Relaxed structures: amorphous Al90Mg10 oxide

A learned potential made each cell by melting and quenching, and DFT then relaxed it at 0 K.

A cell of the glass, with its volume free (Al36Mg4O58), relaxed in r2SCAN+rVV10:
98
Lattice="10.2651 0 0 0 10.2651 0 0 0 10.2651" pbc="T T T"
O 2.226 5.256 0.404
O 6.743 2.153 0.514
Al 2.846 3.667 1.024
O 9.125 2.922 1.099
Mg 0.314 4.878 1.056
O 7.966 8.288 1.141
Mg 3.223 6.861 1.203
O 3.194 10.081 1.347
Al 4.926 9.531 1.512
O 6.361 5.479 1.578
Mg 9.276 9.676 1.732
O 1.349 3.301 1.794
Mg 7.843 4.257 1.998
O 9.146 5.62 1.986
O 0.607 0.606 2.132
Al 6.845 1.555 2.213
Al 0.081 2.26 2.204
O 4.872 7.929 2.252
Al 8.616 7.206 2.353
O 5.319 0.758 2.504
O 3.773 3.38 2.625
O 8.053 0.475 2.81
Al 2.107 10.255 2.751
Al 5.89 6.605 2.882
O 3.044 6.128 3.04
O 9.823 8.254 3.007
O 6.838 3.012 3.155
Al 4.323 1.891 3.47
O 1.97 8.749 3.546
O 7.391 7.093 3.641
O 9.452 2.445 3.714
Al 3.71 4.711 3.815
O 3.134 0.729 4.064
O 5.364 5.308 4.073
Al 2.785 7.398 4.221
Al 8.829 0.885 4.329
O 0.474 4.708 4.376
Al 6.397 3.908 4.606
Al 0.331 8.473 4.579
O 0.04 0.055 4.824
Al 9.389 3.817 4.801
O 7.939 4.867 4.792
O 4.933 2.744 4.899
O 4.103 8.114 5.176
O 1.388 7.094 5.261
O 3.008 4.886 5.442
Al 7.998 6.727 5.352
Al 3.483 9.846 5.527
O 7.694 0.682 5.73
Al 1.284 5.413 5.667
O 9.192 8.066 5.696
O 6.824 7.918 6.046
O 9.381 2.779 6.223
Al 0.76 0.408 6.426
O 4.759 0.385 6.441
Al 5.22 7.535 6.437
O 2.02 9.528 6.353
O 6.708 3.313 6.476
Al 5.18 2.103 6.594
Al 8.036 9.248 6.602
O 5.315 5.729 6.875
Al 8.007 1.939 7.037
Al 3.782 4.81 7.007
O 1.469 1.847 7.138
O 0.77 4.735 7.195
O 8.222 5.832 7.164
O 9.503 0.104 7.341
O 3.955 3.12 7.48
Al 6.794 4.856 7.472
Al 0.231 3.07 7.661
O 4.584 8.325 7.865
O 2.859 5.9 8.039
O 7.049 9.476 8.096
O 6.076 1.635 8.196
Al 5.298 10.055 8.33
Al 2.724 2.122 8.513
O 8.851 2.557 8.533
Al 8.89 6.561 8.696
O 3.631 0.551 8.863
Al 1.467 5.11 8.927
Al 3.65 7.26 8.879
O 9.249 8.248 8.903
Al 9.858 9.861 8.988
O 1.452 3.294 9.095
O 6.293 4.322 9.115
O 7.233 6.847 9.352
O 1.074 0.249 9.508
O 10.123 5.613 9.486
Al 5.561 2.714 9.559
Al 7.409 8.712 9.762
O 2.587 8.11 9.945
Al 2.579 9.852 9.938
Al 8.412 1.961 10.109
O 3.89 2.857 10.11
O 4.561 6.427 10.071
O 8.688 0.231 10.175
Al 6.124 5.807 10.168
O 5.716 9.515 10.187

A cell of the glass, with its volume free (Al36Mg4O58), relaxed in r2SCAN+rVV10:
98
Lattice="10.1156 0 0 0 10.1156 0 0 0 10.1156" pbc="T T T"
O 8.68 1.397 0.157
O 6.79 8.175 0.571
O 6.848 3.588 0.667
O 0.44 9.764 0.743
O 5.438 0.686 0.796
Al 8.095 7.013 0.756
O 9.787 7.172 0.841
O 9.583 4.126 0.945
Al 2.114 10.105 1.189
Mg 0.871 5.612 1.376
O 3.449 6.016 1.548
Al 9.291 0.533 1.629
Al 4.565 2.038 1.633
Mg 3.811 7.902 1.699
Al 6.289 9.551 1.656
Al 7.995 4.192 1.759
O 2.796 1.456 1.901
O 7.905 5.944 2.144
O 1.842 3.989 2.271
O 2.307 8.871 2.451
O 7.837 10.011 2.451
O 4.733 3.65 2.594
O 10.109 1.691 2.71
Al 3.363 4.729 2.689
O 5.249 8.631 2.694
Al 1.645 2.392 2.945
O 5.366 1.431 3.194
O 7.714 3.166 3.232
O 0.907 6.397 3.234
Al 8.734 6.882 3.454
Al 1.228 8.12 3.609
O 9.616 8.482 3.586
Al 5.943 3.096 3.842
O 7.314 7.746 4.088
Al 9.041 2.437 4.22
Al 8.136 9.382 4.235
O 3.128 5.17 4.361
Al 5.63 8.465 4.391
Al 4.219 1.136 4.493
O 2.637 1.976 4.454
Al 0.78 5.199 4.55
O 9.07 5.482 4.451
O 0.525 3.343 4.599
O 6.113 4.775 4.755
O 8.911 0.77 4.866
O 4.13 9.589 4.892
Al 4.58 5.514 5.278
O 4.72 7.248 5.34
O 1.751 8.304 5.307
O 5.176 2.374 5.422
Al 7.747 4.962 5.448
O 6.619 9.587 5.488
Al 1.602 2.499 5.807
O 8.169 3.247 5.762
Al 3.412 8.35 5.98
O 1.04 5.856 6.154
Al 9.611 0.239 6.396
O 9.323 8.584 6.37
O 1.023 1.031 6.506
O 4.149 4.731 6.796
Al 0.891 7.599 6.811
O 8.004 5.912 6.885
Al 4.769 3.065 6.954
O 1.864 3.575 7.122
Al 5.863 9.402 7.095
Al 2.406 5.284 7.226
Al 7.891 2.739 7.4
O 2.783 7.114 7.358
O 4.088 9.261 7.433
O 8.66 1.159 7.586
Al 8.319 7.705 7.599
O 3.642 2.009 7.84
O 6.535 7.91 7.763
O 6.249 3.241 7.972
O 1.241 8.955 8.111
O 9.947 6.817 8.233
Mg 1.768 0.737 8.283
O 6.351 0.409 8.352
Al 8.85 5.407 8.353
O 8.999 3.677 8.452
Al 2.984 8.452 8.759
Al 2.658 3.172 8.927
Al 7.986 0.324 9.004
O 8.764 8.878 8.995
O 2.472 4.94 9.059
Mg 4.626 0.845 9.176
Al 6.005 7.131 9.303
O 5.116 5.538 9.412
O 7.653 6.175 9.401
O 1.233 2.274 9.475
Al 5.681 3.901 9.621
Al 0.346 8.2 9.65
O 4.384 7.789 9.749
O 2.94 10.037 9.736
Al 9.733 2.837 9.872
Al 3.451 6.157 9.902
O 2.019 7.411 9.962
O 4.204 2.933 10.083

A cell of the glass, with its volume free (Al36Mg4O58), relaxed in r2SCAN+rVV10:
98
Lattice="10.1167 0 0 0 10.1167 0 0 0 10.1167" pbc="T T T"
O 8.71 1.09 0.15
Al 7.143 0.215 0.259
O 5.822 1.269 0.55
O 9.725 3.589 0.536
O 0.004 6.422 0.484
O 3.798 5.226 0.793
Al 5.523 5.796 0.915
Al 1.665 8.469 0.992
O 0.152 9.408 1.009
O 6.163 4.002 1.135
O 5.255 8.409 1.106
O 7.279 6.66 1.153
Al 2.142 1.244 1.321
O 3.305 2.485 1.457
O 2.843 9.744 1.711
O 7.648 9.587 1.779
Al 2.973 4.115 1.859
Al 9.274 0.54 2.04
O 0.622 1.651 2.131
O 1.317 4.512 2.186
O 1.908 7.207 2.155
Al 9.971 3.331 2.315
Al 0.424 6.074 2.252
Al 6.757 8.097 2.271
Al 4.268 9.007 2.435
O 8.177 2.162 2.487
Al 6.646 3.028 2.591
O 9.05 5.035 2.724
O 5.53 6.2 2.671
Al 7.383 5.718 2.8
O 3.847 4.306 3.411
Mg 7.087 0.546 3.534
O 5.793 9.144 3.492
O 5.622 1.977 3.582
O 7.653 7.27 3.658
O 3.782 7.859 3.714
O 9.019 0.04 3.753
O 7.029 4.261 3.833
O 0.233 7.074 3.805
Al 4.168 6.026 3.894
Al 1.962 7.592 3.961
O 10.115 3.27 4.178
Al 4.238 2.813 4.283
O 1.72 9.292 4.505
O 2.801 1.806 4.692
Al 8.611 4.04 4.679
Al 8.954 7.116 4.816
O 2.517 6.124 4.895
Al 0.06 9.678 4.909
Al 5.28 8.298 5.064
Al 1.261 2.596 5.166
O 5.202 6.492 5.289
O 8.779 5.545 5.632
O 4.421 9.739 5.734
Al 2.713 0.15 5.807
O 0.401 1.102 5.792
O 4.559 3.684 5.866
O 9.288 8.476 5.886
O 8.205 2.832 6.057
O 6.532 8.554 6.354
O 1.609 3.729 6.461
Al 5.089 5.307 6.532
Al 2.022 5.47 6.493
Al 9.087 1.449 6.758
O 5.639 1.71 7.006
O 2.022 9.199 7.043
Al 5.746 10.034 7.021
O 6.645 4.757 7.13
O 7.803 0.355 7.154
Al 4.154 2.608 7.227
Al 6.833 2.992 7.164
O 2.905 1.445 7.318
Al 8.313 5.482 7.354
O 3.588 5.593 7.421
O 0.915 6.449 7.41
Al 8.16 8.683 7.365
O 8.166 7.023 8.026
Al 1.132 8.058 7.985
O 9.871 1.842 8.275
Mg 1.58 2.639 8.299
O 9.192 4.435 8.442
O 4.821 9.443 8.446
O 9.759 8.994 8.491
Mg 2.964 9.944 8.621
O 4.467 3.459 8.79
O 7.136 2.809 8.895
Al 3.582 5.116 9.147
O 1.909 4.403 9.219
O 5.212 6.423 9.35
O 7.162 8.895 9.336
Al 8.815 2.811 9.407
Al 5.498 8.174 9.44
Al 0.035 0.286 9.515
O 2.15 8.253 9.46
O 1.692 1.003 9.707
Al 0.301 4.958 9.663
Mg 8.588 7.487 9.912
Al 5.678 2.826 9.969

A cell of the glass, with its volume free (Al36Mg4O58), relaxed in r2SCAN+rVV10:
98
Lattice="10.1506 0 0 0 10.1506 0 0 0 10.1506" pbc="T T T"
O 6.63 4.792 0.04
Al 9.845 6.253 0.125
O 4.114 9.714 0.22
Al 7.364 0.971 0.452
O 4.041 2.377 0.533
O 8.618 7.487 0.485
O 2.577 4.245 0.716
O 8.984 0.181 0.946
O 1.309 1.519 0.878
O 8.345 2.487 0.923
Al 7.677 4.113 1.219
O 5.978 7.981 1.244
Mg 2.144 9.718 1.167
Al 2.618 5.882 1.31
O 0.807 6.004 1.525
Al 9.785 1.696 1.59
Al 9.333 8.749 1.568
O 6.003 0.83 1.744
Al 2.323 2.77 1.67
Al 4.969 9.495 1.86
Al 5.08 2.37 1.992
O 0.813 8.562 2.221
O 6.305 3.525 2.412
O 8.408 5.014 2.541
O 0.664 3.297 2.619
O 3.398 9.922 2.612
Al 10.122 4.974 2.76
O 3.588 2.687 2.886
O 3.069 6.467 2.926
Al 6.667 7.66 2.856
O 8.201 8.62 2.965
O 9.55 1.177 3.258
Al 1.5 7.424 3.407
O 5.592 8.877 3.505
O 6.039 6.213 3.609
Al 6.52 4.499 3.848
O 0.397 6.125 4.05
Al 8.522 10.109 3.994
Al 2.833 10.138 4.244
Al 0.353 2.25 4.396
Al 4.255 6.101 4.385
O 1.85 1.368 4.483
O 7.099 0.799 4.633
Mg 2.965 3.244 4.566
O 2.244 8.499 4.644
O 4.783 4.395 4.69
Al 5.816 9.754 4.969
O 7.633 3.848 5.086
O 1.102 3.73 5.188
O 4.231 0.303 5.316
O 9.335 9.326 5.314
O 2.656 5.806 5.484
O 9.409 1.859 5.75
Al 0.85 5.457 5.699
O 4.559 7.325 5.703
Al 7.569 2.117 5.943
Al 2.728 7.505 6.052
O 7.927 6.728 6.15
Al 9.25 7.851 6.278
O 5.836 2.399 6.389
O 3.428 2.862 6.367
O 0.757 7.204 6.399
O 6.498 8.913 6.353
Al 4.927 3.974 6.518
Al 7.885 4.947 6.504
Al 4.373 1.413 6.684
Al 6.127 7.139 6.696
Al 9.491 0.316 6.772
O 6.081 5.33 6.758
O 9.724 4.852 6.938
Mg 1.602 3.025 7.054
O 7.865 0.891 7.301
O 1.034 0.17 7.351
O 7.766 3.643 7.83
O 2.749 7.814 7.798
O 9.242 8.786 7.774
O 4.94 0.28 7.937
Al 6.69 9.881 7.856
Al 0.85 8.593 8.213
O 2.213 4.604 8.253
Al 9.432 3.839 8.438
O 4.741 3.865 8.366
O 0.311 2.44 8.486
O 6.006 7.561 8.493
O 2.914 1.81 8.671
Al 2.245 6.286 8.678
Al 1.3 1.032 8.988
Al 6.372 3.618 8.964
O 0.676 6.945 9.051
Mg 4.202 8.198 9.142
Al 3.289 3.554 9.315
Al 4.53 1.093 9.512
O 6.233 1.922 9.533
O 1.281 9.522 9.648
O 7.054 9.637 9.571
Al 6.986 7.903 9.936
O 9.293 4.673 9.962
O 3.242 6.714 10.085

A cell of the glass, with its volume free (Al36Mg4O58), relaxed in r2SCAN+rVV10:
98
Lattice="10.3083 0 0 0 10.3083 0 0 0 10.3083" pbc="T T T"
Al 1.861 1.236 0.037
Al 1.07 7.4 0.037
O 8.223 5.724 0.074
O 8.412 9.894 0.104
Al 6.92 9.068 0.218
O 3.305 4.519 0.402
Al 6.743 2.653 0.47
O 0.775 5.714 0.456
O 5.209 9.464 0.499
O 5.844 4.146 0.65
Al 4.309 7.924 0.605
O 2.565 8.147 0.635
O 1.103 2.757 0.661
Mg 6.387 6.043 0.875
O 10.004 7.884 1.008
Al 9.681 2.723 1.125
Al 1.706 4.408 1.102
O 1.043 0.006 1.163
Al 4.604 0.701 1.314
Al 9.49 5.973 1.283
O 7.043 7.784 1.376
Al 9.574 9.766 1.439
O 6.403 1.362 1.633
Al 4.371 3.786 1.57
O 4.605 6.805 1.875
O 9.182 1.345 2.091
O 4.031 2.216 2.121
O 9.752 4.209 2.067
Al 2.148 9.211 2.057
O 3.594 10.07 2.467
O 2.247 4.961 2.804
Al 7.643 1.566 2.935
O 8.657 6.161 2.907
Al 7.902 7.743 2.867
O 8.854 9.183 3.018
O 4.817 4.548 3.112
Al 3.742 5.986 3.104
O 1.577 8.228 3.332
O 7.459 3.333 3.423
Al 8.905 4.536 3.734
Mg 3.612 1.21 3.88
O 1.883 2.253 4.008
Al 5.772 3.502 4.157
Al 1.812 3.975 4.233
O 6.957 7.768 4.31
O 7.5 0.68 4.383
O 4.111 6.838 4.609
O 5.243 1.947 4.676
O 0.126 4.184 4.687
Al 0.721 8.515 4.771
Al 8.58 9.647 4.874
O 0.032 10.191 4.872
Al 5.408 8.026 4.982
Al 1.085 1.232 5.167
O 4.992 9.66 5.24
O 9.421 7.968 5.41
O 3.009 4.46 5.473
O 8.306 4.872 5.526
O 5.72 4.56 5.567
O 2.502 0.343 5.673
Al 6.288 0.903 5.811
Al 4.428 5.665 5.918
Mg 7.871 6.833 5.871
O 1.471 7.743 6.189
O 0.162 2.062 6.437
O 7.524 9.797 6.423
Al 9.97 3.881 6.451
O 5.76 7.092 6.52
Al 3.833 10.014 6.525
Al 7.06 4.141 6.625
O 7.033 2.385 6.713
Al 2.595 4.268 7.223
Al 10.231 7.707 7.235
O 4.911 0.813 7.288
O 0.948 4.598 7.363
O 3.503 5.883 7.484
Al 2.535 7.387 7.522
O 3.83 8.589 7.642
O 8.829 6.722 7.668
O 9.892 9.36 7.713
Al 0.056 0.809 7.765
O 8.723 3.895 7.824
O 3.774 3.357 8.137
Al 5.444 7.822 8.109
Al 8.167 9.703 8.09
O 6.539 4.993 8.152
O 8.735 1.053 8.321
Al 7.776 2.439 8.415
Al 4.504 1.836 8.63
O 1.185 7.408 8.615
O 1.424 0.986 8.726
Al 8.214 5.432 8.684
O 6.809 8.737 8.754
O 6.162 2.118 9.227
Mg 4.678 4.889 9.153
O 5.027 6.917 9.597
O 3.664 1.208 10.105
O 8.378 2.867 10.242

A cell of the glass, with its volume free (Al36Mg4O58), relaxed in r2SCAN+rVV10:
98
Lattice="10.2236 0 0 0 10.2236 0 0 0 10.2236" pbc="T T T"
O 1.258 2.952 0.348
O 6.806 1.764 0.408
Al 9.535 9.285 0.394
O 9.729 0.809 0.605
O 3.268 8.352 0.76
O 7.869 8.996 0.826
Al 1.901 1.427 0.85
Al 2.775 3.938 0.914
O 8.928 6.358 1.044
O 3.568 2.234 1.12
Al 8.375 1.825 1.188
O 8.816 3.572 1.19
Al 5.211 1.41 1.265
Al 7.763 5.028 1.362
O 3.753 5.444 1.44
O 5.96 7.015 1.534
Al 2.921 7.076 1.776
O 0.012 8.868 2.003
O 5.771 9.984 2.024
O 1.284 6.644 2.185
Al 6.848 8.449 2.188
O 1.353 1.154 2.529
Al 9.712 7.198 2.521
O 1.862 3.901 2.578
O 6.56 4.739 2.611
Al 10.07 0.212 2.737
Al 5.034 5.839 2.662
O 8.522 1.201 2.802
O 5.591 2.003 2.955
O 3.911 7.26 3.243
Al 1.194 5.321 3.309
O 8.203 7.837 3.298
O 9.69 5.582 3.501
Al 1.342 2.554 3.617
Al 5.87 0.345 3.743
Al 5.906 3.513 3.798
O 4.627 4.748 4.066
O 6.079 8.572 4.059
O 9.992 3.04 4.281
O 10.019 0.321 4.516
Al 8.719 1.694 4.529
Al 4.352 8.379 4.518
O 4.254 10.21 4.604
O 7.509 3.321 4.675
Al 8.896 4.578 4.702
O 2.617 2.541 4.826
O 2.06 5.344 4.82
O 7.077 0.766 5.017
Al 7.456 7.781 4.98
O 0.913 7.902 4.996
Al 3.399 4.171 5.216
O 7.733 6.042 5.33
O 5.078 2.724 5.436
Al 3.812 1.44 5.516
Al 0.05 9.245 5.679
Al 2.022 6.827 5.787
O 3.714 7.494 5.914
O 8.498 8.875 6.03
Al 6.688 2.644 6.233
O 8.701 1.779 6.42
O 9.354 4.52 6.46
O 6.239 7.908 6.618
Al 7.72 0.267 6.736
O 3.269 4.457 6.937
Al 7.899 5.416 6.968
O 0.817 9.815 7.122
O 3.515 1.193 7.21
Al 9.584 3.002 7.324
O 6.847 4.067 7.286
O 6.331 1.315 7.422
O 1.51 6.456 7.425
Al 4.669 7.606 7.508
O 1.052 3.023 7.692
Mg 1.685 1.129 7.907
Al 7.414 8.152 7.933
Al 1.626 4.762 8.065
O 8.293 6.633 8.205
Mg 1.452 8.306 8.203
O 3.438 8.616 8.248
Al 4.818 1.481 8.317
O 7.948 9.762 8.338
Al 4.199 4.515 8.405
O 4.885 6.112 8.518
O 8.84 2.896 8.904
O 4.977 3.078 8.939
Mg 6.915 3.32 9.186
O 6.1 8.119 9.172
O 0.178 5.101 9.262
O 2.783 4.605 9.442
O 0.02 8.113 9.528
Al 9.491 6.546 9.571
O 2.099 0.339 9.725
O 4.83 0.423 9.767
Al 3.495 9.461 9.751
Mg 6.703 9.954 9.867
Al 9.984 3.583 10.039
Al 5.843 6.573 9.998
O 6.823 5.091 10.1
